Relaxed structures from a DFT study of these cases:
- atomic C on the Al-terminated Al3Ta(110) surface; 1.4 C atoms/nm²
- subsurface interstitial C under the Al-terminated Al3Ta(110) surface; 1.4 C atoms/nm²
- inward diffusion of C at the Al-terminated Al3Ta(110) surface; 1.4 C atoms/nm²
- outward diffusion of C at the Al-terminated Al3Ta(110) surface; 1.4 C atoms/nm²
- the transition state for diffusion of C into the Al-terminated Al3Ta(110) surface; 1.4 C atoms/nm²

They can include metastable forms, forms that only their symmetry keeps from distorting, and reference structures, such as a clean host or a free molecule. Many lattices were held, and may come from another functional. Learned potentials proposed many of the starting structures, and made any amorphous part.

A slab (42 Al, 1 C and 12 Ta atoms), relaxed in rev-vdW-DF2 with the first 18 atoms held:
55
Lattice="8.5481 0 0 -4.2741 8.1571 0 0 0 24.4" pbc="T T F"
Al 2.137 1.359 5.5
Al 6.411 1.359 5.5
Al -2.137 4.079 5.5
Al 2.137 4.079 5.5
Al -2.137 6.798 5.5
Al 2.137 6.798 5.5
Ta 0 0 6.859
Al 4.274 0 6.859
Al 0 2.719 6.859
Ta 4.274 2.719 6.859
Ta 0 5.438 6.859
Al 4.274 5.438 6.859
Al 2.137 1.359 8.219
Al 6.411 1.359 8.219
Al -2.137 4.079 8.219
Al 2.137 4.079 8.219
Al -2.137 6.798 8.219
Al 2.137 6.798 8.219
Al 0.003 0 9.594
Ta 4.269 0 9.61
Ta 0 2.72 9.601
Al 4.272 2.716 9.584
Al -0.002 5.441 9.584
Ta 4.274 5.437 9.601
Al 6.403 1.353 10.944
Al 2.136 4.081 10.933
Al 6.41 4.076 10.933
Al 2.129 6.804 10.944
Al 2.14 1.358 10.962
Al -2.134 6.799 10.962
Ta 8.531 0 12.318
Al -0.005 2.716 12.3
Ta 4.273 2.719 12.292
Ta -0.001 5.438 12.292
Al 4.269 5.441 12.3
Al 4.259 0 12.365
Al 2.127 4.072 13.625
Al 6.401 4.085 13.625
Al 2.136 1.368 13.691
Al 6.397 1.374 13.657
Al -2.138 6.789 13.691
Al 2.123 6.783 13.657
Ta -0.01 2.704 14.987
Ta 4.264 5.453 14.987
Ta 4.136 0 15.242
Al 8.505 0 15.187
Al 4.257 2.756 15.181
Al -0.017 5.401 15.181
Al 6.401 1.345 16.344
Al 6.422 4.005 16.272
Al 2.148 4.153 16.272
Al 2.126 6.812 16.343
Al 1.964 1.532 16.462
Al -2.31 6.625 16.462
C 3.036 0.001 16.92

A slab (42 Al, 1 C and 12 Ta atoms), relaxed in rev-vdW-DF2 with the first 18 atoms held:
55
Lattice="8.5481 0 0 -4.2741 8.1571 0 0 0 24.4" pbc="T T F"
Al 2.137 1.359 5.5
Al 6.411 1.359 5.5
Al -2.137 4.079 5.5
Al 2.137 4.079 5.5
Al -2.137 6.798 5.5
Al 2.137 6.798 5.5
Ta 0 0 6.859
Al 4.274 0 6.859
Al 0 2.719 6.859
Ta 4.274 2.719 6.859
Ta 0 5.438 6.859
Al 4.274 5.438 6.859
Al 2.137 1.359 8.219
Al 6.411 1.359 8.219
Al -2.137 4.079 8.219
Al 2.137 4.079 8.219
Al -2.137 6.798 8.219
Al 2.137 6.798 8.219
Ta 4.274 0 9.618
Ta 0 2.716 9.605
Al 4.275 2.715 9.584
Al 0.001 5.439 9.593
Ta 4.274 5.438 9.603
Al -4.273 8.155 9.583
Al 2.139 1.352 10.942
Al 6.409 1.352 10.942
Al 2.139 4.075 10.94
Al 6.41 4.075 10.94
Al -2.136 6.794 10.952
Al 2.136 6.794 10.953
Al 0 2.726 12.297
Ta 4.274 2.705 12.311
Ta 0 5.445 12.325
Al 4.275 5.416 12.294
Al 0 8.149 12.341
Ta 4.274 8.142 12.306
Al 2.135 1.37 13.639
Al 6.413 1.37 13.639
Al 2.141 4.077 13.65
Al 6.408 4.077 13.65
Al -2.118 6.797 13.675
Al 2.118 6.796 13.675
Ta 0 2.797 14.976
Ta 4.274 5.479 15.035
Ta 4.274 0.038 15.079
Al 0 0.179 15.083
Al 4.274 2.752 15.252
Al 0 5.478 15.286
Al 2.149 1.44 16.291
Al 6.399 1.44 16.292
Al -2.083 4.101 16.315
Al 2.083 4.101 16.314
Al -2.224 6.837 16.47
Al 2.224 6.837 16.47
C 4.274 6.925 16.479

A slab (42 Al, 1 C and 12 Ta atoms), relaxed in rev-vdW-DF2 with the first 18 atoms held:
55
Lattice="8.5481 0 0 -4.2741 8.1571 0 0 0 24.4" pbc="T T F"
Al 2.137 1.359 5.5
Al 6.411 1.359 5.5
Al -2.137 4.079 5.5
Al 2.137 4.079 5.5
Al -2.137 6.798 5.5
Al 2.137 6.798 5.5
Ta 0 0 6.859
Al 4.274 0 6.859
Al 0 2.719 6.859
Ta 4.274 2.719 6.859
Ta 0 5.438 6.859
Al 4.274 5.438 6.859
Al 2.137 1.359 8.219
Al 6.411 1.359 8.219
Al -2.137 4.079 8.219
Al 2.137 4.079 8.219
Al -2.137 6.798 8.219
Al 2.137 6.798 8.219
Al 4.274 2.719 9.549
Ta 4.274 0 9.621
Ta 0 2.721 9.609
Al 0 5.438 9.6
Ta 4.274 5.436 9.622
Al 4.274 8.154 9.592
Al 2.121 1.35 10.936
Al 6.427 1.35 10.936
Al -2.131 4.069 10.931
Al 2.131 4.069 10.932
Al -2.137 6.797 10.957
Al 2.137 6.797 10.957
Ta 0 0.02 12.332
Al 0 2.72 12.304
Ta 4.274 2.676 12.259
Al 4.274 5.506 12.324
Al 0.001 8.131 12.332
Ta 0 5.433 12.357
Al 2.124 1.373 13.652
Al 6.424 1.373 13.652
Al -2.095 4.118 13.708
Al 2.095 4.118 13.708
Al -2.132 6.855 13.701
Al 2.132 6.854 13.701
C 4.274 4.062 13.77
Ta 4.274 0.093 15.035
Ta 0 2.819 15.008
Ta 4.274 5.546 15.202
Al 0 0.11 15.275
Al 0 5.535 15.294
Al 4.274 2.799 15.489
Al 2.127 1.461 16.313
Al 6.421 1.461 16.313
Al -2.08 4.175 16.405
Al 2.079 4.175 16.405
Al -2.099 6.917 16.354
Al 2.099 6.918 16.354

A slab (42 Al, 1 C and 12 Ta atoms), relaxed in rev-vdW-DF2 with the first 18 atoms held:
55
Lattice="8.5481 0 0 -4.2741 8.1571 0 0 0 24.4" pbc="T T F"
Al 2.137 1.359 5.5
Al 6.411 1.359 5.5
Al -2.137 4.079 5.5
Al 2.137 4.079 5.5
Al -2.137 6.798 5.5
Al 2.137 6.798 5.5
Ta 0 0 6.859
Al 4.274 0 6.859
Al 0 2.719 6.859
Ta 4.274 2.719 6.859
Ta 0 5.438 6.859
Al 4.274 5.438 6.859
Al 2.137 1.359 8.219
Al 6.411 1.359 8.219
Al -2.137 4.079 8.219
Al 2.137 4.079 8.219
Al -2.137 6.798 8.219
Al 2.137 6.798 8.219
Al 0.004 0.002 9.595
Ta -0.005 2.718 9.601
Al 4.271 2.719 9.579
Al 0.003 5.435 9.595
Ta 4.276 5.444 9.611
Ta 0.002 8.15 9.611
Al 2.13 1.373 10.942
Al 6.405 1.357 10.937
Al 2.13 4.064 10.943
Al 6.405 4.079 10.938
Al -2.128 6.808 10.949
Al 2.146 6.784 10.949
Ta 0.009 0.013 12.333
Al -0.05 2.718 12.314
Ta 4.276 2.718 12.264
Ta 0.009 5.422 12.333
Al 4.303 5.446 12.32
Al 0.03 8.146 12.319
Al 2.161 1.27 13.625
Al 2.16 4.162 13.626
Al 6.366 1.354 13.653
Al 6.366 4.082 13.653
Al -2.136 6.771 13.653
Al 2.137 6.821 13.653
Ta -0.048 2.719 15.045
C 2.055 2.715 15.027
Ta 4.281 5.49 15.024
Ta 0.008 8.104 15.023
Al 4.125 2.717 15.17
Al 8.517 0.006 15.274
Al -0.029 5.431 15.274
Al 6.305 1.37 16.316
Al 6.305 4.066 16.316
Al -2.165 6.806 16.274
Al 2.108 6.79 16.274
Al 2.115 1.344 16.563
Al 2.117 4.093 16.557

A slab (42 Al, 1 C and 12 Ta atoms), relaxed in rev-vdW-DF2 with the first 18 atoms held:
55
Lattice="8.5481 0 0 -4.2741 8.1571 0 0 0 24.4" pbc="T T F"
Al 2.137 1.359 5.5
Al 6.411 1.359 5.5
Al -2.137 4.079 5.5
Al 2.137 4.079 5.5
Al -2.137 6.798 5.5
Al 2.137 6.798 5.5
Ta 0 0 6.859
Al 4.274 0 6.859
Al 0 2.719 6.859
Ta 4.274 2.719 6.859
Ta 0 5.438 6.859
Al 4.274 5.438 6.859
Al 2.137 1.359 8.219
Al 6.411 1.359 8.219
Al -2.137 4.079 8.219
Al 2.137 4.079 8.219
Al -2.137 6.798 8.219
Al 2.137 6.798 8.219
Al 0 0 9.585
Ta 4.274 0.011 9.616
Ta 0 2.719 9.614
Al 4.274 2.719 9.566
Al 0 5.438 9.584
Ta 4.274 5.427 9.617
Al 2.134 1.356 10.949
Al 6.415 1.356 10.949
Al -2.134 4.082 10.948
Al 2.134 4.082 10.947
Al -2.137 6.797 10.952
Al 2.137 6.797 10.952
Ta 0 0.006 12.303
Al 0.001 2.72 12.309
Ta 0 5.432 12.302
Al 4.274 5.464 12.326
Al 0 8.127 12.319
Ta 4.274 2.717 12.388
Al 2.096 1.371 13.68
Al 6.453 1.371 13.681
Al -2.096 4.077 13.677
Al 2.097 4.077 13.677
Al -2.136 6.801 13.677
Al 2.137 6.801 13.677
C 4.276 2.676 14.419
Ta 4.275 0.246 15.009
Ta 0.001 2.723 14.991
Ta 4.275 5.207 15.018
Al 0.001 5.54 15.214
Al 4.275 8.062 15.216
Al 2.005 1.338 16.35
Al -2.005 4.108 16.342
Al 2.008 4.108 16.341
Al 6.546 1.338 16.351
Al 4.276 2.723 16.43
Al -2.135 6.803 16.352
Al 2.139 6.802 16.353

A slab (42 Al, 1 C and 12 Ta atoms), relaxed in rev-vdW-DF2 with the first 18 atoms held:
55
Lattice="8.5481 0 0 -4.2741 8.1571 0 0 0 24.4" pbc="T T F"
Al 2.137 1.359 5.5
Al 6.411 1.359 5.5
Al -2.137 4.079 5.5
Al 2.137 4.079 5.5
Al -2.137 6.798 5.5
Al 2.137 6.798 5.5
Ta 0 0 6.859
Al 4.274 0 6.859
Al 0 2.719 6.859
Ta 4.274 2.719 6.859
Ta 0 5.438 6.859
Al 4.274 5.438 6.859
Al 2.137 1.359 8.219
Al 6.411 1.359 8.219
Al -2.137 4.079 8.219
Al 2.137 4.079 8.219
Al -2.137 6.798 8.219
Al 2.137 6.798 8.219
Al 8.535 0.009 9.616
Ta 0.006 2.722 9.647
Al 4.298 2.719 9.621
Al -0.01 5.433 9.575
Ta 4.281 5.435 9.614
Ta -0.013 8.156 9.553
Al 2.139 1.366 10.944
Al -2.149 6.799 10.922
Al 2.128 6.776 10.897
Al 6.4 1.357 10.957
Al -2.103 4.084 10.969
Al 2.182 4.083 10.954
Al -0.073 8.125 12.19
Ta 0.052 5.474 12.289
Al 4.306 5.523 12.329
Ta -0.025 0.108 12.355
Ta 4.419 2.717 12.399
Al 0.076 2.818 12.371
C 5.901 0.702 12.901
Al 2.145 6.905 13.617
Al -2.098 6.979 13.649
Al 2.208 1.503 13.668
Al 2.247 4.202 13.666
Al -2.065 4.349 13.677
Al 6.626 1.854 14.184
Ta 4.434 0.265 14.868
Ta 4.347 5.688 15.028
Ta 0.195 2.985 15.077
Al 0.093 5.687 15.23
Al 0.108 0.241 15.351
Al 4.377 2.961 15.361
Al 2.295 1.537 16.329
Al 2.249 4.345 16.318
Al -2.012 7.029 16.31
Al 2.233 7.081 16.297
Al -2.013 4.3 16.356
Al 6.476 1.576 16.691

A slab (42 Al, 1 C and 12 Ta atoms), relaxed in rev-vdW-DF2 with the first 18 atoms held:
55
Lattice="8.5481 0 0 -4.2741 8.1571 0 0 0 24.4" pbc="T T F"
Al 2.137 1.359 5.5
Al 6.411 1.359 5.5
Al -2.137 4.079 5.5
Al 2.137 4.079 5.5
Al -2.137 6.798 5.5
Al 2.137 6.798 5.5
Ta 0 0 6.859
Al 4.274 0 6.859
Al 0 2.719 6.859
Ta 4.274 2.719 6.859
Ta 0 5.438 6.859
Al 4.274 5.438 6.859
Al 2.137 1.359 8.219
Al 6.411 1.359 8.219
Al -2.137 4.079 8.219
Al 2.137 4.079 8.219
Al -2.137 6.798 8.219
Al 2.137 6.798 8.219
Al 0.038 0 9.578
Ta 4.264 0 9.588
Ta -0.003 2.702 9.631
Al 4.252 2.733 9.589
Al -0.022 5.424 9.589
Ta 4.271 5.455 9.632
Al 6.38 1.417 10.9
Al 2.106 6.74 10.9
Al 2.201 1.362 10.954
Al -2.128 4.086 10.963
Al 2.147 4.071 10.962
Al -2.073 6.795 10.954
Ta 0.061 0 12.322
Al 4.483 0 12.345
Al 0.046 2.733 12.338
Ta 4.271 2.741 12.328
Ta -0.003 5.416 12.328
Al 4.319 5.424 12.339
C 6.582 0 12.364
Al 2.193 1.361 13.681
Al -2.117 4.101 13.662
Al 2.157 4.056 13.662
Al -2.081 6.795 13.681
Al 6.362 1.451 13.772
Al 2.088 6.705 13.772
Ta 0 2.708 15.036
Ta 4.274 5.448 15.036
Ta 4.247 0 15.096
Al 0.027 0 15.303
Al 4.26 2.727 15.3
Al -0.014 5.43 15.3
Al 2.134 1.378 16.331
Al 2.132 4.098 16.313
Al 6.407 4.059 16.313
Al -2.141 6.779 16.331
Al 6.416 1.339 16.381
Al 2.143 6.818 16.381
